Relaxed point defects in Sr11Pb4Ti10O35 (P1)

Each is one defect in a periodic cell, named by the atoms that it adds and removes. Nearby atoms may have rearranged, and its site needn't be the most stable one. Unless it was free, the lattice is the bulk crystal's, which may come from another functional.

O in place of one Pb atom (O71Pb7Sr22Ti20, charge -2), relaxed in r2SCAN:
120
Lattice="-4.2853 4.3916 -10.2156 4.4636 -4.3246 -10.2675 -8.7839 -8.7511 0.0998" pbc="T T T"
O -2.424 -3.402 -18.613
O -6.01 -5.191 -18.452
O -1.594 -0.757 -18.511
O -6.834 -7.837 -18.361
Ti 0.172 0.029 -18.402
Sr -7.745 -6.042 -16.616
O -1.986 -5.1 -16.565
Sr -4.299 -4.278 -16.619
O -5.043 -6.863 -16.469
Sr -0.768 -2.786 -16.548
O -3.261 -1.745 -16.5
O -8.629 -8.592 -16.391
O -6.201 -9.69 -14.086
O -7.948 -6.103 -14.092
O -4.569 -4.426 -14.121
Pb 2.001 -3.431 -14.118
O -0.904 -2.25 -14.122
Pb -3.224 -1.644 -14.095
O -2.424 0.709 -14.14
Pb -5.065 -6.824 -13.996
Pb -6.828 -3.433 -13.989
Sr -8.644 -8.677 -13.893
Pb -10.267 -5.18 -13.931
Ti 0.944 -6.037 -12.291
Ti -0.747 -2.614 -12.277
Ti -6.032 -9.59 -12.162
Ti -2.519 -7.761 -12.235
O -0.79 -7.001 -12.176
Ti -4.239 -4.28 -12.2
O 0.096 -4.32 -12.22
Ti -6.029 -0.8 -12.236
Ti -2.504 0.879 -12.186
O -3.4 2.64 -12.182
O -4.339 -8.737 -12.079
O -6.97 -7.845 -12.096
Ti -7.77 -6.096 -12.102
O -3.494 -6.112 -12.116
O -6.102 -5.239 -12.052
O -8.751 -4.356 -12.083
O -2.588 -3.427 -12.12
Ti -9.541 -2.569 -12.093
O -5.251 -2.633 -12.136
O 0.907 -1.681 -12.104
O -4.306 -0.005 -12.126
O -5.264 -11.365 -12.02
O -9.589 -6.996 -12.02
O -7.857 -1.719 -12.029
O -1.679 -0.832 -11.962
Sr -1.665 -5.199 -10.29
Sr 1.838 -3.465 -10.269
Sr -3.437 -10.453 -10.191
Sr 0.051 -8.666 -10.235
O -2.545 -7.805 -10.19
Sr -5.166 -6.953 -10.198
O 0.848 -6.008 -10.202
O -4.324 -4.299 -10.168
Sr -6.911 -3.487 -10.192
O -0.784 -2.692 -10.182
Sr -3.384 -1.727 -10.229
O -5.963 -0.942 -10.177
O -2.647 0.973 -10.159
Sr -5.168 1.793 -10.211
O -6.093 -9.553 -10.138
Sr -8.671 -8.728 -10.135
O -7.836 -6.083 -10.139
Sr -10.434 -5.231 -10.125
O -13 -4.399 -10.081
O -9.642 -2.65 -10.131
Ti -2.559 -7.821 -8.259
Ti 0.963 -6.091 -8.293
Ti -0.775 -2.613 -8.28
O -7.835 -1.686 -8.293
O 0.976 -1.725 -8.273
Ti -6.045 -0.863 -8.342
O -1.646 -0.826 -8.314
O -5.165 -11.309 -8.22
Ti -6.056 -9.594 -8.205
O -4.322 -8.671 -8.229
O -6.966 -7.834 -8.173
O -0.798 -6.966 -8.215
O -9.587 -6.927 -8.187
O -3.421 -6.069 -8.243
O -6.049 -5.226 -8.204
O -8.66 -4.321 -8.16
Ti -4.3 -4.335 -8.184
O 0.059 -4.341 -8.156
O -2.558 -3.452 -8.205
Ti -9.56 -2.607 -8.164
Ti -2.53 0.898 -8.23
Ti -7.798 -6.08 -8.148
O -5.204 -2.592 -8.099
O -4.304 -0.018 -8.116
O -3.462 2.63 -8.116
Sr 1.833 -3.463 -6.46
Sr -8.683 -8.73 -6.359
Sr -5.173 -6.964 -6.397
Sr -1.695 -5.219 -6.427
Sr -3.323 -1.747 -6.383
O -2.559 -7.806 -6.255
Sr -10.413 -5.236 -6.323
Sr -6.901 -3.332 -6.32
O -0.762 -2.512 -6.266
O -2.397 0.895 -6.264
O -6.025 -9.576 -6.219
O -7.807 -6.085 -6.21
O -4.291 -4.402 -6.218
O -5.331 -0.893 -5.344
O -5.386 -6.908 -3.875
O -1.94 -5.264 -3.903
O -7.06 -3.722 -3.859
O -3.22 -1.962 -3.857
O -0.238 -0.07 -3.929
Pb -0.843 -2.488 -3.841
Pb -7.761 -6.085 -3.74
Sr -4.373 -4.329 -3.725
O -7.084 -7.869 -1.873
Ti 0.021 -0.016 -1.905
O -6.169 -5.249 -1.815
O -1.763 -0.925 -1.778
O -2.667 -3.548 -1.749

O in place of one Pb atom (O71Pb7Sr22Ti20, charge -4), loosely relaxed in r2SCAN:
120
Lattice="-4.2853 4.3916 -10.2156 4.4636 -4.3246 -10.2675 -8.7839 -8.7511 0.0998" pbc="T T T"
O -1.566 -0.845 -18.558
O -5.961 -5.199 -18.456
O -2.445 -3.468 -18.516
Ti 0.171 0.019 -18.47
Ti -3.348 -1.721 -18.418
O -6.842 -7.835 -18.329
Sr -7.666 -6.095 -16.594
Sr -4.176 -4.317 -16.608
Sr -0.755 -2.595 -16.642
O -3.266 -1.744 -16.562
O -5.022 -6.883 -16.455
O 0.141 0.011 -16.484
O -7.819 -6.309 -14.074
Pb -10.454 -5.37 -14.13
O -4.527 -4.487 -14.125
Pb 1.906 -3.392 -14.087
O -0.702 -2.599 -14.124
O -6.284 -1.019 -14.113
O -2.166 0.776 -14.063
O -6.155 -9.732 -14.047
Pb -5.115 -6.868 -13.969
Pb -1.492 -5.221 -14.029
Pb -6.763 -3.451 -13.996
Sr 0.16 -0.048 -13.971
Ti -5.971 -0.837 -12.267
Ti -2.498 0.806 -12.284
O -3.412 2.621 -12.255
O -0.828 -6.993 -12.175
Ti -7.815 -6.139 -12.175
O -3.458 -6.125 -12.156
Ti 1.009 -6.083 -12.172
Ti -4.269 -4.315 -12.174
Ti -9.5 -2.633 -12.161
Ti -0.82 -2.593 -12.243
O -4.292 0 -12.167
Ti -6.047 -9.624 -12.083
Ti -2.52 -7.848 -12.141
O -6.09 -5.313 -12.093
O 0.023 -4.382 -12.11
O -2.576 -3.506 -12.055
O -5.261 -2.664 -12.09
O 0.942 -1.743 -12.1
O -4.328 -8.74 -12.025
O -6.972 -7.904 -12.024
O -8.662 -4.36 -12.02
O -7.849 -1.732 -11.993
O -1.619 -0.873 -11.978
O -5.222 -11.348 -11.86
O -9.55 -7.017 -11.897
Sr -3.406 -1.733 -10.263
Sr -3.416 -10.488 -10.178
O -2.502 -7.764 -10.185
Sr -5.186 -6.975 -10.195
O 0.875 -6.14 -10.239
Sr -10.428 -5.274 -10.186
Sr -1.648 -5.22 -10.215
O -4.407 -4.435 -10.198
Sr -6.908 -3.497 -10.212
Sr 1.802 -3.47 -10.228
O -0.742 -2.639 -10.156
O -5.974 -0.874 -10.168
Sr -8.653 0.002 -10.171
Sr 0.104 -0.006 -10.221
O -2.644 0.91 -10.157
Sr -5.152 1.748 -10.245
O -6.144 -9.575 -10.076
O -7.761 -6.114 -10.078
O -12.96 -4.447 -10.057
O -9.626 -2.677 -10.1
O -4.266 -8.706 -8.354
O -2.611 -3.489 -8.414
Ti -6.044 -0.871 -8.259
O -1.649 -0.847 -8.251
Ti -2.549 0.888 -8.267
O -5.184 -11.367 -8.191
Ti -2.559 -7.864 -8.228
O -9.59 -6.957 -8.183
O -0.792 -6.985 -8.208
Ti -7.792 -6.117 -8.193
O -3.42 -6.1 -8.184
Ti -4.281 -4.354 -8.199
O 0.078 -4.367 -8.225
Ti -9.553 -2.636 -8.192
O -5.204 -2.638 -8.208
Ti -0.8 -2.612 -8.232
O -7.802 -1.743 -8.243
O -4.293 -0.012 -8.163
Ti -6.055 -9.62 -8.131
O -6.958 -7.87 -8.09
O -6.06 -5.256 -8.128
O -8.677 -4.363 -8.142
O 0.974 -1.749 -8.119
O -3.428 2.612 -8.149
Sr -5.155 -6.969 -6.381
Sr -1.673 -5.259 -6.377
Sr 1.843 -3.6 -6.376
Sr -6.946 -3.48 -6.394
O -1.179 -2.799 -6.359
Sr -3.465 -1.752 -6.419
O -5.649 -9.452 -6.271
Sr -8.753 -8.654 -6.323
O -2.545 -7.868 -6.255
Sr -10.43 -5.268 -6.332
O -7.846 -6.09 -6.151
O -4.262 -4.333 -6.229
O -6.073 -0.877 -6.228
O -2.495 0.884 -6.228
O 0.932 -1.724 -5.212
Pb -0.711 -2.441 -3.998
O -5.336 -6.791 -3.854
O -6.986 -3.66 -3.876
O -3.707 -1.775 -3.906
Pb -7.778 -6.05 -3.758
O -0.276 0.164 -3.822
Sr -4.356 -4.348 -3.703
Ti -8.742 -8.732 -1.855
O -2.689 -3.563 -1.871
O -7.052 -7.875 -1.844
O -6.151 -5.261 -1.754
O -1.784 -0.91 -1.784

O in place of one Pb atom (O71Pb7Sr22Ti20, charge +3, atomic moments summing to 0.9 μB), loosely relaxed in r2SCAN:
120
Lattice="-4.2853 4.3916 -10.2156 4.4636 -4.3246 -10.2675 -8.7839 -8.7511 0.0998" pbc="T T T"
O -6.845 -7.815 -18.457
O -2.441 -3.429 -18.466
O -1.577 -0.79 -18.488
O -5.994 -5.167 -18.38
Ti -8.592 -8.681 -18.29
Sr -4.225 -4.301 -16.639
Sr -0.763 -2.546 -16.642
O -5.063 -6.962 -16.486
Sr -7.741 -5.99 -16.547
O -3.307 -1.666 -16.529
O -8.599 -8.718 -16.404
O -6.949 -3.512 -15.964
O -2.561 -7.852 -14.175
O -6.147 -9.321 -14.115
O -8.331 -6.152 -14.106
Pb -10.303 -5.149 -14.093
O -4.44 -4.015 -14.149
O -0.974 -2.54 -14.136
O -6.145 -1.069 -14.148
O -2.403 1.361 -14.127
Pb -1.476 -5.201 -14.035
Pb -3.336 -1.788 -14.028
Sr 0.1 0.05 -14.009
Pb -5.153 -7.052 -13.928
Pb -6.559 -3.248 -13.893
O -6.35 -4.868 -12.391
Ti -6.036 -9.704 -12.311
Ti -2.531 -7.861 -12.315
Ti -0.694 -2.573 -12.258
O -7.762 -2.106 -12.328
O -5.315 -11.397 -12.197
O -3.65 -6.133 -12.199
O -9.201 -4.558 -12.168
O 0.884 -1.53 -12.159
O -1.807 -0.84 -12.234
O -4.382 0.213 -12.223
Ti -2.455 0.963 -12.193
O -4.295 -8.784 -12.12
O -6.849 -7.662 -12.129
O -0.94 -6.87 -12.107
Ti -7.88 -6.095 -12.077
Ti -4.215 -4.317 -12.092
O 0.103 -4.301 -12.12
O -2.54 -3.544 -12.064
Ti -5.956 -0.755 -12.104
Ti -9.612 -2.662 -12.048
O -5.065 -2.491 -12.036
O -9.512 -7.17 -11.853
O -3.319 2.699 -11.908
Sr 1.829 -3.475 -10.303
Sr 0.113 -8.648 -10.205
O -2.599 -7.849 -10.192
Sr -5.202 -6.999 -10.187
O 0.958 -6.116 -10.232
O -7.765 -5.939 -10.195
Sr -1.595 -5.187 -10.236
O -4.405 -4.447 -10.221
O 4.348 -4.279 -10.237
O -9.479 -2.594 -10.179
O -0.813 -2.481 -10.211
Sr -3.378 -1.755 -10.197
O -6.092 -0.813 -10.21
Sr 0.137 -0.019 -10.209
O -2.594 0.782 -10.182
Sr -5.188 1.808 -10.168
Sr -3.473 -10.451 -10.143
O -6.025 -9.611 -10.138
Sr -6.883 -3.428 -10.135
Sr -10.426 -5.203 -10.049
Ti -2.549 -7.824 -8.406
Ti -2.531 0.882 -8.383
Ti -6.049 -9.606 -8.29
Ti 0.985 -6.063 -8.263
O 0.068 -4.337 -8.323
O -2.561 -3.467 -8.287
O -5.171 -2.607 -8.257
Ti -0.792 -2.602 -8.253
O 0.999 -1.719 -8.254
O -6.941 -7.848 -8.233
O -0.826 -6.985 -8.182
O -6.041 -5.234 -8.181
O -8.678 -4.344 -8.171
O -7.807 -1.713 -8.198
O -3.409 2.63 -8.215
O -5.165 -11.305 -8.106
O -4.296 -8.689 -8.123
O -9.592 -6.973 -8.138
Ti -7.777 -6.078 -8.125
O -3.397 -6.112 -8.14
Ti -4.298 -4.357 -8.139
Ti -9.55 -2.601 -8.094
Ti -6.041 -0.849 -8.148
O -1.66 -0.815 -8.113
O -4.276 0.025 -8.145
Sr 1.829 -3.426 -6.471
Sr -8.572 -8.74 -6.378
Sr -5.151 -7.021 -6.379
Sr -1.63 -5.205 -6.429
Sr -6.93 -3.468 -6.382
Sr -3.417 -1.77 -6.369
Sr -10.398 -5.235 -6.308
O -0.744 -2.647 -6.304
O -7.757 -6.092 -6.246
O -4.299 -4.315 -6.238
O -6.047 -0.887 -6.249
O -6.078 -9.552 -6.073
O -2.77 0.816 -6.106
O -1.807 1.094 -5.194
O -5.608 -7.235 -3.92
O -3.762 -1.896 -3.882
O -8.178 -8.995 -3.829
Pb -7.84 -6.322 -3.752
Pb -0.622 -2.425 -3.824
Sr -4.332 -4.41 -3.734
Ti -3.45 -1.723 -2.023
O -1.695 -1.039 -1.98
O -6.005 -5.215 -1.945
O -2.828 -3.619 -1.937
Ti -8.744 -8.754 -1.73
O -7.197 -7.659 -1.676

O in place of one Pb atom (O71Pb7Sr22Ti20, charge +1, atomic moments summing to 0.8 μB), loosely relaxed in r2SCAN:
120
Lattice="-4.2853 4.3916 -10.2156 4.4636 -4.3246 -10.2675 -8.7839 -8.7511 0.0998" pbc="T T T"
O -5.986 -5.187 -18.469
O -2.424 -3.436 -18.463
O -1.579 -0.79 -18.548
O -6.829 -7.819 -18.353
Ti -8.609 -8.674 -18.326
Sr -0.708 -2.509 -16.655
Sr -7.739 -6.034 -16.61
Sr -4.287 -4.312 -16.608
O -5.022 -6.883 -16.47
O -3.271 -1.666 -16.519
O 0.143 0.044 -16.504
O -1.77 -4.98 -16.345
O -0.881 -2.349 -14.204
O -2.747 1.153 -14.177
O -6.152 -9.387 -14.098
O -2.688 -8.086 -14.141
O -7.913 -6.069 -14.097
O -4.499 -4.195 -14.113
Pb -5.08 -7.066 -14.011
Pb -6.878 -3.612 -13.966
Pb -3.325 -1.802 -14.02
Sr -8.638 -8.693 -13.895
Pb -10.395 -5.305 -13.936
Ti -0.729 -2.672 -12.396
O -0.833 -6.883 -12.282
O -4.502 0.461 -12.285
O -5.351 -11.412 -12.22
Ti -6.041 -9.629 -12.191
Ti -2.482 -7.783 -12.201
Ti -4.211 -4.352 -12.233
O 0.205 -4.281 -12.241
O -5.077 -2.414 -12.153
O 0.847 -1.582 -12.189
Ti -6.094 -0.836 -12.246
O -1.857 -0.836 -12.195
O -9.578 -7.055 -12.088
Ti -7.767 -6.101 -12.107
O -3.561 -6.111 -12.118
Ti 0.996 -6.141 -12.097
O -6.146 -5.064 -12.102
O -8.811 -4.341 -12.12
O -2.538 -3.474 -12.13
O -7.759 -1.753 -12.12
Ti -2.534 0.911 -12.103
O -4.326 -8.783 -12.048
O -6.916 -7.774 -12.035
O -3.244 2.779 -11.943
Sr -1.681 -5.222 -10.289
Sr 1.861 -3.455 -10.262
Sr -3.418 -10.419 -10.191
O -6.115 -9.673 -10.157
Sr -8.657 -8.734 -10.159
Sr 0.008 -8.714 -10.172
O -2.511 -7.753 -10.209
Sr -5.159 -6.972 -10.201
O -7.859 -6.027 -10.169
O 0.815 -6.048 -10.199
O -4.337 -4.265 -10.182
Sr -6.929 -3.499 -10.193
O -0.791 -2.598 -10.223
Sr -3.372 -1.795 -10.222
O -5.886 -0.831 -10.183
O -2.662 0.782 -10.197
O -4.284 -12.934 -10.122
Sr -10.393 -5.186 -10.081
O -9.555 -2.607 -10.13
Sr -5.146 1.78 -10.142
Ti -0.777 -2.612 -8.402
Ti -6.01 -0.859 -8.371
O -4.32 -8.687 -8.279
O -6.962 -7.847 -8.259
Ti -6.053 -9.59 -8.207
Ti -2.558 -7.824 -8.227
O -9.585 -6.974 -8.242
O -0.79 -6.972 -8.187
Ti -7.81 -6.116 -8.178
O -3.423 -6.074 -8.247
Ti 0.945 -6.091 -8.204
O -6.058 -5.226 -8.228
Ti -4.31 -4.362 -8.203
O -8.67 -4.339 -8.163
O 0.064 -4.328 -8.21
O -2.537 -3.451 -8.214
Ti -9.555 -2.614 -8.155
O -7.765 -1.689 -8.203
O 0.943 -1.734 -8.216
O -1.642 -0.871 -8.195
Ti -2.523 0.884 -8.168
O -3.42 2.642 -8.25
O -5.181 -11.319 -8.134
O -5.198 -2.572 -8.088
O -4.301 0.003 -8.038
Sr 1.791 -3.445 -6.466
Sr -5.178 -6.973 -6.383
Sr -1.698 -5.199 -6.431
Sr -6.931 -3.507 -6.385
Sr -3.316 -1.821 -6.394
Sr -8.669 -8.774 -6.348
O -2.575 -7.862 -6.278
O -7.802 -6.126 -6.255
Sr -10.425 -5.253 -6.323
O -2.408 0.951 -6.277
O -6.046 -9.511 -6.241
O -4.289 -4.393 -6.248
O -0.779 -2.676 -6.05
O -5.6 -1.398 -5.142
O -5.383 -6.77 -3.865
O -1.832 -4.893 -3.931
Pb -0.761 -2.696 -3.877
O -0.219 -0.486 -3.895
O -2.899 -1.969 -3.848
Pb -2.478 0.584 -3.77
Pb -7.763 -6.056 -3.75
Sr -4.391 -4.306 -3.741
O -7.118 -7.729 -1.893
Ti -5.297 -6.993 -1.939
O -6.081 -5.172 -1.786
Ti 0.035 -0.062 -1.833
O -2.835 -3.572 -1.676
O -1.717 -0.953 -1.662

O in place of one Pb atom (O71Pb7Sr22Ti20, charge +5, atomic moments summing to 0.8 μB), loosely relaxed in r2SCAN:
120
Lattice="-4.2853 4.3916 -10.2156 4.4636 -4.3246 -10.2675 -8.7839 -8.7511 0.0998" pbc="T T T"
O -2.445 -3.439 -18.463
O -1.572 -0.793 -18.503
O -6.818 -7.792 -18.371
Ti -8.592 -8.687 -18.269
O -5.983 -5.185 -18.334
Sr -4.246 -4.339 -16.602
Sr -0.768 -2.563 -16.633
Sr -7.685 -5.999 -16.541
O -3.3 -1.653 -16.537
O 0.155 0.041 -16.5
O -6.974 -3.456 -15.994
O -5.191 -6.853 -15.873
O -2.742 -7.991 -14.153
O -4.456 -3.898 -14.157
O -5.977 -9.303 -14.096
O -8.415 -6.08 -14.14
Pb -10.372 -5.247 -14.123
O -0.991 -2.544 -14.129
Pb -3.334 -1.749 -14.076
O -6.142 -1.042 -14.129
O -2.413 1.311 -14.131
Pb -1.46 -5.148 -14.021
Sr -8.638 -8.678 -13.919
Pb -6.568 -3.207 -13.936
Pb -5.013 -7.328 -13.842
O -3.869 -6.189 -12.412
O -6.406 -4.775 -12.436
O -6.701 -7.514 -12.337
O -7.776 -2.099 -12.339
O -5.342 -11.431 -12.16
Ti -6.039 -9.778 -12.165
Ti -2.481 -7.943 -12.249
O -1 -6.828 -12.158
O -9.215 -4.547 -12.153
Ti -0.696 -2.579 -12.246
O 0.883 -1.48 -12.193
O -1.817 -0.862 -12.202
O -4.385 0.229 -12.168
Ti -2.419 0.928 -12.181
O -4.271 -8.849 -12.056
Ti -7.881 -6.021 -12.104
Ti -4.254 -4.27 -12.128
O 0.137 -4.285 -12.136
O -2.532 -3.62 -12.087
Ti -5.956 -0.747 -12.089
O -5.048 -2.479 -11.985
O -9.449 -7.22 -11.899
O -3.249 2.714 -11.946
O -4.383 -4.519 -10.269
O -6.071 -9.58 -10.172
Sr 0.142 -8.619 -10.213
O -2.596 -7.814 -10.199
Sr -5.212 -6.989 -10.183
O 0.945 -6.116 -10.246
O -7.767 -5.944 -10.231
Sr -1.585 -5.166 -10.216
O 4.422 -4.291 -10.232
Sr 1.825 -3.515 -10.242
Sr -6.846 -3.426 -10.167
O -9.488 -2.589 -10.156
O -0.798 -2.498 -10.231
Sr -3.357 -1.747 -10.184
O -6.163 -0.825 -10.198
Sr 0.115 -0.036 -10.17
O -2.558 0.832 -10.181
Sr -3.496 -10.463 -10.119
Sr -5.181 1.799 -10.144
Sr -10.423 -5.24 -10.039
Ti -2.553 -7.815 -8.39
Ti -9.538 -2.585 -8.36
Ti -2.52 0.889 -8.371
Ti 0.977 -6.089 -8.253
O 0.068 -4.341 -8.317
O -2.559 -3.472 -8.302
O -5.171 -2.615 -8.305
O 0.996 -1.721 -8.27
O -5.175 -11.305 -8.156
Ti -6.055 -9.611 -8.225
O -4.298 -8.694 -8.154
O -6.95 -7.837 -8.243
O -0.825 -6.995 -8.186
O -6.051 -5.223 -8.204
Ti -4.303 -4.348 -8.151
Ti -0.79 -2.612 -8.24
O -4.277 0.026 -8.186
O -3.406 2.636 -8.191
O -9.587 -6.961 -8.131
Ti -7.767 -6.08 -8.111
O -3.398 -6.119 -8.144
O -8.706 -4.304 -8.08
O -7.843 -1.734 -8.086
Ti -6.024 -0.846 -8.138
O -1.66 -0.81 -8.137
Sr 1.818 -3.453 -6.481
Sr -8.6 -8.748 -6.385
Sr -5.148 -7.006 -6.391
Sr -1.637 -5.226 -6.434
Sr -6.942 -3.464 -6.373
Sr -3.416 -1.759 -6.373
O -7.745 -6.107 -6.25
Sr -10.401 -5.189 -6.326
O -4.303 -4.301 -6.258
O -0.759 -2.642 -6.313
O -5.991 -0.906 -6.26
O -6.093 -9.545 -6.134
O -2.768 0.847 -6.116
O -1.824 1.091 -5.181
O -8.155 -9.017 -3.861
O -5.573 -7.207 -3.919
O -3.734 -1.89 -3.879
Pb -7.934 -6.303 -3.786
Sr -4.304 -4.389 -3.754
Pb -0.646 -2.48 -3.817
Ti -5.337 -7.092 -2.032
Ti -3.415 -1.701 -2.031
O -1.652 -1.052 -1.966
O -5.949 -5.191 -1.92
O -2.834 -3.606 -1.933
Ti -8.699 -8.792 -1.71
O -7.193 -7.621 -1.7

O in place of one Pb atom (O71Pb7Sr22Ti20, charge -1, atomic moments summing to 0.9 μB), loosely relaxed in r2SCAN:
120
Lattice="-4.2853 4.3916 -10.2156 4.4636 -4.3246 -10.2675 -8.7839 -8.7511 0.0998" pbc="T T T"
O -1.576 -0.797 -18.504
Ti -8.606 -8.682 -18.364
O -6.846 -7.806 -18.399
O -5.975 -5.181 -18.449
O -2.443 -3.449 -18.43
Sr -0.703 -2.508 -16.658
Sr -7.745 -6.047 -16.617
Sr -4.289 -4.282 -16.625
O -5.088 -6.905 -16.465
O -3.278 -1.677 -16.484
O -8.618 -8.656 -16.41
O -1.882 -5.248 -16.325
O -0.948 -4.932 -15.39
O -0.879 -2.285 -14.155
O -6.199 -9.696 -14.09
O -7.958 -6.106 -14.09
O -4.556 -4.415 -14.123
Pb 1.997 -3.399 -14.127
Pb -3.22 -1.653 -14.101
O -2.438 0.727 -14.144
Pb -5.039 -6.839 -14.01
Pb -10.268 -5.172 -13.956
Pb -6.818 -3.451 -14.001
Sr -8.645 -8.674 -13.898
Ti 0.945 -6.047 -12.315
Ti -0.749 -2.62 -12.299
Ti -6.025 -0.81 -12.263
Ti -6.032 -9.585 -12.165
Ti -2.513 -7.761 -12.24
O -0.792 -7.002 -12.173
Ti -4.234 -4.288 -12.203
O 0.091 -4.336 -12.181
Ti -2.504 0.883 -12.202
O -3.405 2.634 -12.162
O -4.336 -8.738 -12.09
O -6.968 -7.851 -12.1
Ti -7.77 -6.095 -12.118
O -3.491 -6.112 -12.116
O -6.104 -5.238 -12.055
O -8.75 -4.362 -12.066
O -2.58 -3.442 -12.138
Ti -9.529 -2.575 -12.098
O -5.245 -2.625 -12.108
O 0.909 -1.691 -12.113
O -4.314 -0.007 -12.125
O -5.259 -11.367 -12.035
O -9.591 -7.006 -12.01
O -7.848 -1.723 -12.041
O -1.679 -0.844 -12.005
Sr -1.66 -5.2 -10.296
Sr 1.834 -3.465 -10.286
Sr -3.372 -1.733 -10.252
Sr -3.43 -10.434 -10.207
Sr 0.048 -8.667 -10.24
O -2.544 -7.808 -10.19
Sr -5.162 -6.949 -10.203
O 0.899 -6.088 -10.187
O -4.315 -4.299 -10.163
Sr -6.909 -3.499 -10.202
O -0.805 -2.666 -10.185
Sr 0.101 0.009 -10.25
O -2.654 0.924 -10.156
Sr -5.173 1.805 -10.241
O -4.256 4.36 -10.189
O -6.088 -9.567 -10.139
O -7.832 -6.097 -10.14
Sr -10.437 -5.232 -10.14
O -9.58 -2.611 -10.118
O -5.992 -0.892 -10.142
Ti -2.56 -7.819 -8.257
Ti 0.95 -6.077 -8.286
Ti -0.788 -2.601 -8.288
O 0.965 -1.713 -8.267
Ti -6.04 -0.852 -8.344
O -1.672 -0.84 -8.283
O -5.184 -11.322 -8.209
Ti -6.063 -9.588 -8.209
O -4.309 -8.696 -8.229
O -6.949 -7.837 -8.175
O -9.576 -6.961 -8.192
O -0.8 -6.956 -8.21
Ti -7.811 -6.105 -8.185
O -3.433 -6.077 -8.226
O -6.062 -5.215 -8.217
O -8.687 -4.342 -8.177
Ti -4.302 -4.335 -8.182
O 0.076 -4.338 -8.194
O -2.558 -3.462 -8.193
Ti -9.56 -2.603 -8.165
O -7.788 -1.709 -8.152
Ti -2.536 0.906 -8.242
O -3.427 2.648 -8.175
O -5.193 -2.576 -8.08
O -4.325 0.007 -8.048
Sr 1.83 -3.45 -6.467
Sr -8.687 -8.72 -6.357
Sr -5.174 -6.978 -6.402
Sr -1.687 -5.212 -6.429
Sr -6.973 -3.519 -6.378
Sr -3.338 -1.727 -6.394
O -2.538 -7.831 -6.254
Sr -10.428 -5.229 -6.337
O -0.786 -2.526 -6.267
O -2.407 0.929 -6.26
O -6.025 -9.576 -6.218
O -7.795 -6.066 -6.219
O -4.324 -4.393 -6.211
O -5.384 -6.933 -3.87
O -1.925 -5.277 -3.913
O -7.056 -3.711 -3.876
O -3.286 -1.962 -3.892
O -0.208 -0.065 -3.93
Pb -0.856 -2.496 -3.844
Pb -7.766 -6.086 -3.741
Sr -4.376 -4.351 -3.723
Ti 0.025 -0.005 -1.94
O -7.077 -7.869 -1.835
O -6.161 -5.251 -1.827
O -2.672 -3.554 -1.792
O -1.772 -0.932 -1.816
